Relaxed structures from a DFT study of the B20 CoSi(001) / 28.6 O atoms per nm² / B20 CoSi(001) junction

They can include metastable forms and reference structures, such as a clean host or a free molecule. Learned potentials proposed many of the starting structures, and made any amorphous part.

The stack (Co85O22Si85, net moment 12.5 μB), relaxed in r2SCAN under constraints:
192
Lattice="8.7648 0 0 0 8.7648 0 0 0 41" pbc="T T F"
Si 0.047 0.868 6.547
Si 4.429 0.868 6.547
Co 0.915 3.106 6.5
Co 5.297 3.106 6.5
Si 0.047 5.25 6.547
Si 4.429 5.25 6.547
Co 0.915 7.488 6.5
Co 5.297 7.488 6.5
Co 2.191 0.915 7.415
Co 6.574 0.915 7.415
Si 3.059 3.059 7.368
Si 7.441 3.059 7.368
Co 2.191 5.297 7.415
Co 6.574 5.297 7.415
Si 3.059 7.441 7.368
Si 7.441 7.441 7.368
Co 0 0 8.691
Co 4.382 0 8.691
Si 0.868 2.238 8.738
Si 5.25 2.238 8.738
Co 0 4.382 8.691
Co 4.382 4.382 8.691
Si 0.868 6.621 8.738
Si 5.25 6.621 8.738
Si 2.238 0.047 9.559
Si 6.621 0.047 9.559
Co 3.106 2.191 9.606
Co 7.488 2.191 9.606
Si 2.238 4.429 9.559
Si 6.621 4.429 9.559
Co 3.106 6.574 9.606
Co 7.488 6.574 9.606
Co 0.927 3.093 10.889
Co 5.301 3.109 10.889
Si 0.051 5.264 10.936
Si 4.442 5.263 10.945
Co 0.926 7.493 10.909
Co 5.301 7.486 10.903
Si 0.043 0.858 10.954
Si 4.431 0.869 10.959
Si 7.456 3.051 11.742
Co 2.195 0.886 11.795
Co 6.581 0.928 11.776
Si 3.054 3.047 11.769
Co 2.19 5.327 11.769
Co 6.576 5.32 11.809
Si 3.085 7.421 11.787
Si 7.423 7.445 11.792
Co 4.408 4.356 13.047
Co 8.757 4.38 13.037
Si 0.879 2.202 13.137
Co 8.761 8.723 13.089
Co 4.375 8.762 13.096
Si 5.264 2.241 13.175
Si 0.857 6.572 13.261
Si 5.252 6.603 13.29
Si 2.285 4.481 13.83
Si 6.547 0.079 13.911
Si 6.546 4.28 13.86
Si 2.195 8.631 13.877
Co 3.06 2.145 14.006
Co 7.526 2.203 14.022
Co 3.144 6.572 14.1
Co 7.42 6.613 14.056
Co 1.087 3.284 15.184
Co 0.954 1.052 15.293
Co 5.005 1.433 15.305
Co 8.031 4.762 15.468
Co 5.427 5.362 15.472
Co 0.769 7.123 15.579
Co 5.313 7.743 15.592
Co 3.401 4.272 15.725
Co 7.611 0.123 15.914
Co 3.03 8.623 15.917
Si 8.036 2.314 16.189
Si 7.221 6.701 16.434
Si 2.707 2.217 16.493
Si 1.371 5.083 16.512
Si 3.645 6.465 16.615
O 7.29 3.434 17.148
Si 5.574 3.594 17.123
Si 1.061 8.662 17.123
O 5.318 1.913 17.299
Si 5.893 0.336 17.362
O 7.334 6.355 18.043
O 2.713 2.466 18.133
O 0.813 4.835 18.065
O 3.636 6.465 18.267
O 0.955 0.354 18.674
O 5.344 4.021 18.676
Si 8.463 5.622 18.937
O 5.772 8.672 18.961
Si 2.559 2.99 19.647
O 0.502 6.77 19.719
Si 3.637 5.925 19.777
O 2.763 4.567 19.915
O 7.626 4.715 19.976
Si 0.503 1.037 20.067
Si 6.038 4.458 20.067
O 7.679 1.105 20.2
O 1.084 2.522 20.17
Si 6.413 0.125 20.436
O 5.106 5.742 20.441
O 3.58 2.203 20.607
O 2.931 7.043 20.723
Si 1.358 7.19 20.995
O 5.86 3.341 21.205
O 1.074 0.034 21.275
O 6.88 7.574 21.285
O 5.429 0.827 21.529
Si 4.709 2.312 21.771
O 0.886 6.248 22.201
Si 6.613 7.418 22.923
Co 1.07 0.471 23.384
Co 5.73 0.742 23.724
Si 0.118 6.164 23.654
Si 4.602 4.939 23.767
Si 7.964 1.673 23.901
Co 3.979 2.773 23.86
Co 6.26 3.187 23.867
Co 4.557 7.232 23.897
Si 3.385 0.51 24.229
Co 1.747 2.405 24.314
Co 8.564 3.927 24.309
Co 6.729 5.604 24.358
Co 2.369 4.838 24.461
Co 8.001 8.178 24.492
Co 2.241 7.232 24.588
Si 5.573 8.282 25.794
Co 4.654 1.661 25.918
Si 5.476 3.866 25.913
Co 4.546 6.031 25.921
Co 0.191 6.071 25.906
Co 0.123 1.663 26.008
Si 0.996 8.341 26.028
Si 1.094 3.825 26.114
Si 2.431 1.712 26.652
Si 6.774 1.749 26.706
Si 2.399 6.107 26.669
Si 6.788 6.145 26.657
Co 3.329 8.276 26.748
Co 3.311 3.85 26.8
Co 7.631 3.891 26.841
Co 7.628 8.246 26.94
Co 1.106 0.442 28.125
Co 5.469 0.417 28.088
Si 4.608 2.555 28.126
Co 1.098 4.829 28.126
Co 5.481 4.813 28.071
Si 4.597 6.958 28.112
Si 0.211 2.577 28.168
Si 0.243 6.955 28.154
Si 3.247 0.385 28.929
Si 3.25 4.771 28.936
Si 7.599 0.4 28.991
Co 2.373 2.627 29.007
Co 6.733 2.646 29.015
Si 7.612 4.785 28.952
Co 2.379 7.011 29.002
Co 6.724 7.008 29.014
Co 0.175 1.712 30.3
Co 4.557 1.712 30.3
Si 1.042 3.951 30.348
Si 5.425 3.951 30.348
Co 0.175 6.095 30.3
Co 4.557 6.095 30.3
Si 1.042 8.333 30.348
Si 5.425 8.333 30.348
Si 2.413 1.76 31.168
Si 6.796 1.76 31.168
Co 3.281 3.904 31.215
Co 7.663 3.904 31.215
Si 2.413 6.142 31.168
Si 6.796 6.142 31.168
Co 3.281 8.286 31.215
Co 7.663 8.286 31.215
Co 1.089 0.436 32.492
Co 5.472 0.436 32.492
Si 0.222 2.58 32.539
Si 4.604 2.58 32.539
Co 1.089 4.818 32.492
Co 5.472 4.818 32.492
Si 0.222 6.962 32.539
Si 4.604 6.962 32.539
Si 3.234 0.389 33.359
Si 7.616 0.389 33.359
Co 2.366 2.627 33.406
Co 6.748 2.627 33.406
Si 3.234 4.771 33.359
Si 7.616 4.771 33.359
Co 2.366 7.01 33.406
Co 6.748 7.01 33.406

One of the parted halves (Co42O22Si49), relaxed in r2SCAN with the first 32 atoms held:
113
Lattice="8.7648 0 0 0 8.7648 0 0 0 41" pbc="T T F"
Si 0.047 0.868 6.547
Si 4.429 0.868 6.547
Co 0.915 3.106 6.5
Co 5.297 3.106 6.5
Si 0.047 5.25 6.547
Si 4.429 5.25 6.547
Co 0.915 7.488 6.5
Co 5.297 7.488 6.5
Co 2.191 0.915 7.415
Co 6.574 0.915 7.415
Si 3.059 3.059 7.368
Si 7.441 3.059 7.368
Co 2.191 5.297 7.415
Co 6.574 5.297 7.415
Si 3.059 7.441 7.368
Si 7.441 7.441 7.368
Co 0 0 8.691
Co 4.382 0 8.691
Si 0.868 2.238 8.738
Si 5.25 2.238 8.738
Co 0 4.382 8.691
Co 4.382 4.382 8.691
Si 0.868 6.621 8.738
Si 5.25 6.621 8.738
Si 2.238 0.047 9.559
Si 6.621 0.047 9.559
Co 3.106 2.191 9.606
Co 7.488 2.191 9.606
Si 2.238 4.429 9.559
Si 6.621 4.429 9.559
Co 3.106 6.574 9.606
Co 7.488 6.574 9.606
Si 0.043 0.857 10.929
Si 4.438 0.873 10.933
Co 0.921 3.098 10.897
Co 5.311 3.1 10.903
Si 4.442 5.243 10.93
Si 0.048 5.252 10.941
Co 0.921 7.476 10.9
Co 5.306 7.474 10.899
Si 3.082 7.418 11.744
Co 2.182 0.91 11.75
Co 6.585 0.944 11.766
Si 3.064 3.046 11.766
Si 7.46 3.053 11.771
Co 2.198 5.319 11.77
Co 6.577 5.285 11.786
Si 7.429 7.431 11.759
Co 4.371 8.76 13.037
Co 4.427 4.365 13.062
Co 8.759 4.381 13.07
Co 8.739 8.731 13.07
Si 0.881 2.206 13.187
Si 5.267 2.247 13.222
Si 5.25 6.583 13.23
Si 0.834 6.558 13.264
Si 2.28 4.44 13.805
Si 2.14 8.642 13.752
Si 6.594 0.14 13.855
Si 6.586 4.293 13.911
Co 3.058 2.117 13.972
Co 7.422 6.532 13.958
Co 3.115 6.555 14.039
Co 7.56 2.238 14.1
Co 1.158 3.277 15.228
Co 0.956 0.953 15.332
Co 5.013 1.273 15.302
Co 5.385 7.734 15.263
Co 5.541 5.386 15.549
Co 3.259 8.515 15.591
Co 3.385 4.4 15.715
Co 0.592 7.285 15.711
Co 7.892 4.473 15.751
Co 7.494 0.354 15.901
Si 7.205 6.776 16.132
Si 3.018 2.243 16.297
Si 1.399 5.152 16.41
Si 8.411 2.392 16.594
Si 3.83 6.502 16.581
Si 1.902 0.217 17.144
Si 5.936 1.138 17.298
Si 6.271 4.216 17.307
O 2.67 1.534 17.81
O 5.852 2.706 17.799
Si 0.335 6.907 17.873
O 1.084 5.464 18.06
O 0.005 2.337 18.211
O 3.745 6.627 18.232
O 1.372 8.174 18.57
O 5.881 0.427 18.781
O 6.429 4.861 18.816
O 7.93 7.165 18.971
O 3.538 3.451 19.616
Si 0.148 2.377 19.803
Si 3.647 6.673 19.836
Si 1.644 8.554 20.222
Si 6.268 0.903 20.293
O 1.263 1.317 20.354
O 7.453 2.021 20.377
O 0.784 3.756 20.353
Si 6.157 5.167 20.375
O 3.175 8.148 20.377
O 2.507 5.705 20.467
O 5.066 6.355 20.473
Si 2.343 4.109 20.568
Si 7.895 7.244 20.606
O 4.943 1.485 21.029
Si 4.353 2.98 20.989
O 7.466 5.783 21.114
O 0.626 7.653 21.074
O 6.852 8.379 21.072
O 5.634 3.928 21.245
O 3.053 3.416 21.914

One of the parted halves (Co42O21Si49), relaxed in r2SCAN with the first 32 atoms held:
112
Lattice="8.7648 0 0 0 8.7648 0 0 0 41" pbc="T T F"
Si 0.047 0.868 6.547
Si 4.429 0.868 6.547
Co 0.915 3.106 6.5
Co 5.297 3.106 6.5
Si 0.047 5.25 6.547
Si 4.429 5.25 6.547
Co 0.915 7.488 6.5
Co 5.297 7.488 6.5
Co 2.191 0.915 7.415
Co 6.574 0.915 7.415
Si 3.059 3.059 7.368
Si 7.441 3.059 7.368
Co 2.191 5.297 7.415
Co 6.574 5.297 7.415
Si 3.059 7.441 7.368
Si 7.441 7.441 7.368
Co 0 0 8.691
Co 4.382 0 8.691
Si 0.868 2.238 8.738
Si 5.25 2.238 8.738
Co 0 4.382 8.691
Co 4.382 4.382 8.691
Si 0.868 6.621 8.738
Si 5.25 6.621 8.738
Si 2.238 0.047 9.559
Si 6.621 0.047 9.559
Co 3.106 2.191 9.606
Co 7.488 2.191 9.606
Si 2.238 4.429 9.559
Si 6.621 4.429 9.559
Co 3.106 6.574 9.606
Co 7.488 6.574 9.606
Si 0.044 0.849 10.936
Si 4.43 0.867 10.944
Co 0.925 3.096 10.89
Co 5.303 3.098 10.89
Si 4.435 5.248 10.929
Si 0.056 5.259 10.933
Co 0.93 7.476 10.907
Co 5.298 7.48 10.903
Si 7.455 3.059 11.727
Co 2.191 0.883 11.775
Co 6.574 0.927 11.771
Si 3.062 3.044 11.752
Co 2.201 5.324 11.785
Co 6.574 5.314 11.77
Si 3.081 7.419 11.769
Si 7.43 7.436 11.771
Co 4.401 4.353 13.042
Co 8.757 4.392 13.048
Si 0.882 2.222 13.128
Co 8.762 8.71 13.07
Co 4.363 8.755 13.083
Si 5.242 2.215 13.231
Si 5.248 6.604 13.226
Si 0.851 6.558 13.26
Si 6.553 4.307 13.805
Si 2.266 4.429 13.838
Si 6.549 0.079 13.87
Co 3.063 2.116 13.947
Co 7.514 2.176 13.938
Si 2.202 8.619 13.859
Co 7.416 6.606 14.03
Co 3.165 6.538 14.151
Co 0.948 1.027 15.232
Co 1.071 3.272 15.229
Co 5.43 5.479 15.351
Co 0.766 7.216 15.54
Co 5.344 7.784 15.461
Co 7.794 4.51 15.579
Co 5.228 1.73 15.679
Co 7.625 0.109 15.821
Co 3.36 4.314 15.779
Co 3.166 8.686 15.877
Si 7.792 2.331 16.133
Si 2.938 2.149 16.188
Si 1.243 5.141 16.42
Si 7.226 6.64 16.35
Si 3.651 6.475 16.584
Si 5.794 3.76 16.701
Si 1.268 8.736 17.089
Si 5.81 0.257 17.183
O 0.703 4.838 17.986
O 7.36 6.503 18.001
O 3.495 6.504 18.235
O 6.014 3.945 18.331
O 1.102 0.662 18.538
Si 8.545 5.828 18.848
O 5.778 8.73 18.777
O 3.759 2.27 19.546
O 0.739 6.935 19.482
Si 3.558 5.976 19.763
Si 6.141 4.468 19.853
Si 0.556 1.135 19.993
O 7.718 1.147 19.997
O 2.636 4.664 19.983
O 7.686 5.119 20.111
O 5.095 5.659 20.105
Si 6.491 0.111 20.246
O 1.11 2.619 20.287
Si 2.627 3.123 20.411
O 5.931 3.228 20.834
O 2.947 7.042 20.826
Si 4.696 2.193 20.936
Si 1.362 7.332 20.942
O 7.079 7.557 20.92
O 1.153 0.154 21.128
O 5.35 0.753 21.209
O 3.439 2.786 21.82
Si 7.608 6.247 21.762
O 0.456 6.487 21.98
O 6.715 5.429 22.663

One of the parted halves (Co44OSi37), relaxed in r2SCAN with the first 32 atoms held:
82
Lattice="8.7648 0 0 0 8.7648 0 0 0 41" pbc="T T F"
Co 3.575 1.591 30.763
Co 7.957 1.591 30.763
Si 0.06 3.829 30.81
Si 4.442 3.829 30.81
Co 3.575 5.973 30.763
Co 7.957 5.973 30.763
Si 0.06 8.211 30.81
Si 4.442 8.211 30.81
Si 1.431 1.638 31.63
Si 5.813 1.638 31.63
Si 1.431 6.02 31.63
Si 5.813 6.02 31.63
Co 2.298 3.782 31.677
Co 6.681 3.782 31.677
Co 2.298 8.164 31.677
Co 6.681 8.164 31.677
Co 0.107 0.314 32.954
Co 4.49 0.314 32.954
Si 3.622 2.458 33.001
Si 8.004 2.458 33.001
Co 0.107 4.696 32.954
Co 4.49 4.696 32.954
Si 3.622 6.841 33.001
Si 8.004 6.841 33.001
Si 2.251 0.267 33.821
Si 6.634 0.267 33.821
Si 2.251 4.649 33.821
Si 6.634 4.649 33.821
Co 1.384 2.505 33.868
Co 5.766 2.505 33.868
Co 1.384 6.888 33.868
Co 5.766 6.888 33.868
O 4.139 4.184 22.949
Co 5.977 4.239 23.244
Si 7.843 0.949 24.193
Co 4.388 2.67 24.167
Co 7.915 4.97 24.234
Si 3.69 5.278 24.167
Si 3.577 0.461 24.258
Co 0.137 2.889 24.319
Si 0.495 6.83 24.277
Co 5.01 7.221 24.515
Co 2.593 7.239 24.74
Co 7.276 7.635 24.78
Si 2.265 2.76 24.875
Co 6.649 2.961 24.947
Co 1.269 0.591 24.996
Co 1.548 4.936 25.048
Co 5.714 0.738 25.059
Co 5.864 5.208 25.262
Si 4.497 3.714 26.326
Si 8.752 3.791 26.342
Co 3.572 1.571 26.371
Co 7.981 1.552 26.438
Co 3.643 5.906 26.435
Co 7.989 5.997 26.431
Si 4.454 8.125 26.445
Si 0.091 8.132 26.498
Si 1.402 1.596 27.142
Si 1.454 5.984 27.1
Si 5.797 1.631 27.155
Co 2.299 3.703 27.271
Co 6.66 3.746 27.337
Si 5.804 6.059 27.3
Co 2.302 8.114 27.291
Co 6.673 8.153 27.338
Co 0.12 4.69 28.549
Co 0.111 0.321 28.6
Co 4.486 0.315 28.578
Si 3.626 2.446 28.597
Si 8.017 2.461 28.616
Co 4.479 4.666 28.589
Si 3.618 6.821 28.621
Si 8.024 6.833 28.623
Si 2.255 0.264 29.421
Si 6.628 0.278 29.436
Si 2.248 4.644 29.404
Si 6.633 4.645 29.437
Co 1.377 2.502 29.48
Co 5.753 2.497 29.483
Co 1.383 6.882 29.482
Co 5.764 6.892 29.495

One of the parted halves (Co42O20Si48), relaxed in r2SCAN with the first 32 atoms held:
110
Lattice="8.7648 0 0 0 8.7648 0 0 0 41" pbc="T T F"
Si 0.047 0.868 6.547
Si 4.429 0.868 6.547
Co 0.915 3.106 6.5
Co 5.297 3.106 6.5
Si 0.047 5.25 6.547
Si 4.429 5.25 6.547
Co 0.915 7.488 6.5
Co 5.297 7.488 6.5
Co 2.191 0.915 7.415
Co 6.574 0.915 7.415
Si 3.059 3.059 7.368
Si 7.441 3.059 7.368
Co 2.191 5.297 7.415
Co 6.574 5.297 7.415
Si 3.059 7.441 7.368
Si 7.441 7.441 7.368
Co 0 0 8.691
Co 4.382 0 8.691
Si 0.868 2.238 8.738
Si 5.25 2.238 8.738
Co 0 4.382 8.691
Co 4.382 4.382 8.691
Si 0.868 6.621 8.738
Si 5.25 6.621 8.738
Si 2.238 0.047 9.559
Si 6.621 0.047 9.559
Co 3.106 2.191 9.606
Co 7.488 2.191 9.606
Si 2.238 4.429 9.559
Si 6.621 4.429 9.559
Co 3.106 6.574 9.606
Co 7.488 6.574 9.606
Si 0.037 0.85 10.942
Co 0.914 3.091 10.891
Co 5.308 3.097 10.893
Si 4.445 5.249 10.922
Si 0.045 5.254 10.921
Co 0.924 7.481 10.9
Co 5.301 7.486 10.904
Si 4.431 0.869 10.952
Si 7.453 3.046 11.742
Co 2.2 5.312 11.738
Co 2.187 0.874 11.774
Co 6.573 0.937 11.792
Si 3.059 3.03 11.755
Co 6.578 5.313 11.777
Si 3.088 7.417 11.77
Si 7.423 7.455 11.778
Co 4.415 4.359 13.026
Co 8.744 4.384 13.042
Co 4.378 0.003 13.099
Si 0.854 2.185 13.138
Co 0.012 8.721 13.084
Si 5.238 2.226 13.242
Si 0.859 6.558 13.165
Si 5.277 6.636 13.237
Si 6.558 4.285 13.823
Si 2.233 4.419 13.764
Si 6.548 0.106 13.927
Co 3.007 2.136 13.931
Si 2.213 8.607 13.854
Co 7.449 6.659 14.002
Co 7.527 2.172 14.065
Co 3.165 6.507 14.063
Co 1.065 3.253 15.197
Co 5.455 5.509 15.298
Co 1.057 0.986 15.366
Co 0.844 7.027 15.431
Co 4.878 1.693 15.513
Co 7.96 4.728 15.469
Co 3.402 4.244 15.598
Co 5.409 7.901 15.61
Co 7.828 8.629 15.748
Co 3.174 8.555 15.863
Si 8.052 2.248 16.253
Si 2.8 2.15 16.418
Si 1.354 5.069 16.426
Si 7.154 6.623 16.427
Si 3.748 6.4 16.505
Si 5.546 3.612 16.612
O 7.285 3.577 16.933
Si 1.32 8.389 17.03
Si 5.776 0.633 17.182
O 7.433 1.087 17.362
O 0.862 4.978 18.031
O 2.741 2.208 18.083
O 7.373 6.45 18.077
O 5.205 3.765 18.232
O 3.673 6.209 18.161
O 5.329 0.566 18.759
O 1.054 8.463 18.836
Si 8.367 5.486 18.912
Si 2.431 2.682 19.572
O 7.495 4.353 19.634
Si 3.605 5.576 19.634
Si 5.927 4.012 19.654
O 0.841 2.284 19.824
O 2.697 4.245 19.843
Si 0.3 0.806 20.026
O 7.512 0.635 20.194
Si 5.937 1.042 20.18
O 0.256 6.304 20.167
Si 1.402 7.393 20.237
O 5.051 5.237 20.293
O 5.845 2.631 20.479
O 2.856 6.798 20.464
O 3.219 1.796 20.67
O 1.027 8.654 21.185
O 5.156 0.34 21.411
Si 3.743 0.974 22.017

One of the parted halves (Co44O2Si38), relaxed in r2SCAN with the first 32 atoms held:
84
Lattice="8.7648 0 0 0 8.7648 0 0 0 41" pbc="T T F"
Co 3.575 1.591 30.763
Co 7.957 1.591 30.763
Si 0.06 3.829 30.81
Si 4.442 3.829 30.81
Co 3.575 5.973 30.763
Co 7.957 5.973 30.763
Si 0.06 8.211 30.81
Si 4.442 8.211 30.81
Si 1.431 1.638 31.63
Si 5.813 1.638 31.63
Si 1.431 6.02 31.63
Si 5.813 6.02 31.63
Co 2.298 3.782 31.677
Co 6.681 3.782 31.677
Co 2.298 8.164 31.677
Co 6.681 8.164 31.677
Co 0.107 0.314 32.954
Co 4.49 0.314 32.954
Si 3.622 2.458 33.001
Si 8.004 2.458 33.001
Co 0.107 4.696 32.954
Co 4.49 4.696 32.954
Si 3.622 6.841 33.001
Si 8.004 6.841 33.001
Si 2.251 0.267 33.821
Si 6.634 0.267 33.821
Si 2.251 4.649 33.821
Si 6.634 4.649 33.821
Co 1.384 2.505 33.868
Co 5.766 2.505 33.868
Co 1.384 6.888 33.868
Co 5.766 6.888 33.868
O 6.247 5.698 21.834
O 0.003 6.869 22.268
Si 7.219 6.53 22.806
Co 5.642 4.585 23.164
Si 0.637 6.865 23.855
Si 3.595 0.478 24.244
Si 7.861 0.966 24.198
Co 4.452 2.755 24.25
Si 3.715 5.094 24.26
Co 5.03 7.193 24.324
Co 0.161 2.914 24.354
Co 7.922 4.982 24.364
Co 2.637 7.215 24.718
Si 2.31 2.798 24.822
Co 7.333 7.596 24.75
Co 6.641 3.014 24.852
Co 1.286 0.573 24.96
Co 5.744 0.701 25.042
Co 1.512 4.973 25.023
Co 5.883 5.239 25.33
Co 3.563 1.557 26.362
Co 7.982 1.565 26.412
Si 4.498 3.719 26.368
Si 0.022 3.789 26.39
Co 3.624 5.907 26.449
Si 4.471 8.082 26.376
Co 7.958 5.998 26.498
Si 0.112 8.108 26.472
Si 1.401 1.589 27.117
Si 5.793 1.622 27.131
Si 1.436 5.991 27.098
Co 2.291 3.707 27.272
Co 6.661 3.738 27.33
Si 5.792 6.072 27.338
Co 2.308 8.111 27.274
Co 6.671 8.165 27.33
Co 0.116 0.323 28.59
Co 4.488 0.308 28.566
Si 3.622 2.435 28.591
Si 8.016 2.453 28.611
Co 0.12 4.687 28.567
Co 4.478 4.661 28.601
Si 3.616 6.828 28.622
Si 8.023 6.85 28.636
Si 2.258 0.265 29.409
Si 6.628 0.282 29.429
Si 2.25 4.643 29.407
Si 6.637 4.639 29.438
Co 1.378 2.501 29.479
Co 5.751 2.496 29.48
Co 1.386 6.886 29.484
Co 5.764 6.896 29.502

One of the parted halves (Co42O22Si49), relaxed in r2SCAN with the first 32 atoms held:
113
Lattice="8.7648 0 0 0 8.7648 0 0 0 41" pbc="T T F"
Si 0.047 0.868 6.547
Si 4.429 0.868 6.547
Co 0.915 3.106 6.5
Co 5.297 3.106 6.5
Si 0.047 5.25 6.547
Si 4.429 5.25 6.547
Co 0.915 7.488 6.5
Co 5.297 7.488 6.5
Co 2.191 0.915 7.415
Co 6.574 0.915 7.415
Si 3.059 3.059 7.368
Si 7.441 3.059 7.368
Co 2.191 5.297 7.415
Co 6.574 5.297 7.415
Si 3.059 7.441 7.368
Si 7.441 7.441 7.368
Co 0 0 8.691
Co 4.382 0 8.691
Si 0.868 2.238 8.738
Si 5.25 2.238 8.738
Co 0 4.382 8.691
Co 4.382 4.382 8.691
Si 0.868 6.621 8.738
Si 5.25 6.621 8.738
Si 2.238 0.047 9.559
Si 6.621 0.047 9.559
Co 3.106 2.191 9.606
Co 7.488 2.191 9.606
Si 2.238 4.429 9.559
Si 6.621 4.429 9.559
Co 3.106 6.574 9.606
Co 7.488 6.574 9.606
Si 0.041 0.846 10.943
Co 0.919 3.09 10.889
Co 5.307 3.094 10.89
Si 0.048 5.258 10.922
Si 4.445 5.252 10.918
Co 0.924 7.48 10.907
Co 5.301 7.483 10.909
Si 4.43 0.864 10.95
Si 3.065 3.034 11.745
Si 7.453 3.049 11.731
Co 2.198 5.327 11.742
Co 2.189 0.872 11.787
Co 6.578 0.925 11.784
Co 6.579 5.329 11.771
Si 3.081 7.418 11.78
Si 7.431 7.446 11.782
Co 4.418 4.366 13.021
Co 8.735 4.395 13.034
Si 0.859 2.196 13.119
Co 8.755 8.716 13.102
Co 4.375 8.758 13.095
Si 5.237 2.229 13.218
Si 0.845 6.561 13.21
Si 5.264 6.621 13.266
Si 2.253 4.428 13.745
Si 6.563 4.311 13.796
Si 6.53 0.083 13.905
Co 3.022 2.146 13.934
Si 2.228 8.611 13.892
Co 7.51 2.179 13.994
Co 3.157 6.523 14.113
Co 7.428 6.621 14.067
Co 1.074 3.274 15.126
Co 1.025 1.015 15.319
Co 5.467 5.499 15.327
Co 4.97 1.513 15.442
Co 0.768 7.232 15.432
Co 3.442 4.272 15.576
Co 7.735 4.409 15.605
Co 5.407 7.839 15.632
Co 7.674 0.13 15.836
Co 3.094 8.52 15.962
Si 8.026 2.308 16.202
Si 1.381 5.187 16.221
Si 2.848 2.147 16.326
Si 7.268 6.64 16.422
Si 5.597 3.596 16.572
Si 3.878 6.387 16.691
Si 5.96 0.595 17.191
Si 1.11 8.598 17.154
O 0.874 4.759 17.721
O 2.689 2.2 17.94
O 7.593 6.412 18.017
O 5.491 3.462 18.124
O 3.944 6.262 18.328
O 0.697 0.194 18.672
O 5.998 0.75 18.794
Si 8.705 5.524 18.814
Si 2.817 2.608 19.485
O 1.075 6.374 19.574
O 3.058 4.159 19.693
O 7.981 4.401 19.698
Si 3.992 5.465 19.756
Si 0.828 0.696 20.237
Si 5.503 1.416 20.221
O 3.938 1.693 20.175
O 1.431 2.182 20.211
O 5.47 5.183 20.28
Si 6.708 4.248 20.687
O 7.548 6.992 20.702
O 6.292 2.704 20.778
O 3.305 6.361 20.929
O 8.191 0.745 21.031
Si 1.767 6.805 20.97
O 1.76 8.419 21.039
O 5.716 0.226 21.322
Si 7.167 8.358 21.537
Si 8.007 6.242 22.127
O 7.258 4.812 22.151
O 0.866 6.142 22.167
O 7.458 7.565 22.971

One of the parted halves (Co44Si37), relaxed in r2SCAN with the first 32 atoms held:
81
Lattice="8.7648 0 0 0 8.7648 0 0 0 41" pbc="T T F"
Co 3.575 1.591 30.763
Co 7.957 1.591 30.763
Si 0.06 3.829 30.81
Si 4.442 3.829 30.81
Co 3.575 5.973 30.763
Co 7.957 5.973 30.763
Si 0.06 8.211 30.81
Si 4.442 8.211 30.81
Si 1.431 1.638 31.63
Si 5.813 1.638 31.63
Si 1.431 6.02 31.63
Si 5.813 6.02 31.63
Co 2.298 3.782 31.677
Co 6.681 3.782 31.677
Co 2.298 8.164 31.677
Co 6.681 8.164 31.677
Co 0.107 0.314 32.954
Co 4.49 0.314 32.954
Si 3.622 2.458 33.001
Si 8.004 2.458 33.001
Co 0.107 4.696 32.954
Co 4.49 4.696 32.954
Si 3.622 6.841 33.001
Si 8.004 6.841 33.001
Si 2.251 0.267 33.821
Si 6.634 0.267 33.821
Si 2.251 4.649 33.821
Si 6.634 4.649 33.821
Co 1.384 2.505 33.868
Co 5.766 2.505 33.868
Co 1.384 6.888 33.868
Co 5.766 6.888 33.868
Co 5.703 4.415 23.287
Si 7.817 0.974 24.181
Co 4.428 2.697 24.221
Co 7.894 4.955 24.234
Si 3.755 5.104 24.232
Si 3.562 0.465 24.251
Co 0.146 2.894 24.332
Si 0.491 6.812 24.284
Co 5.007 7.198 24.436
Co 2.611 7.207 24.745
Si 2.294 2.748 24.8
Co 7.28 7.639 24.781
Co 6.607 3.008 24.905
Co 1.258 0.573 24.974
Co 5.705 0.723 25.042
Co 1.55 4.92 25.027
Co 5.929 5.256 25.337
Si 4.503 3.709 26.345
Si 8.752 3.796 26.344
Co 3.559 1.557 26.372
Co 7.974 1.561 26.416
Co 3.648 5.891 26.439
Co 7.992 6.001 26.445
Si 4.459 8.099 26.414
Si 0.094 8.131 26.497
Si 1.394 1.597 27.119
Si 5.791 1.623 27.144
Si 1.455 5.981 27.082
Co 2.293 3.702 27.267
Co 6.659 3.743 27.337
Si 5.803 6.07 27.347
Co 2.308 8.106 27.286
Co 6.673 8.16 27.334
Co 0.12 4.691 28.545
Co 0.113 0.325 28.594
Co 4.486 0.308 28.574
Si 3.621 2.439 28.593
Si 8.017 2.458 28.61
Co 4.478 4.659 28.598
Si 3.617 6.82 28.623
Si 8.028 6.839 28.625
Si 2.256 0.264 29.414
Si 6.628 0.282 29.434
Si 2.247 4.643 29.402
Si 6.636 4.64 29.441
Co 1.374 2.503 29.477
Co 5.752 2.495 29.48
Co 1.384 6.882 29.484
Co 5.769 6.896 29.502
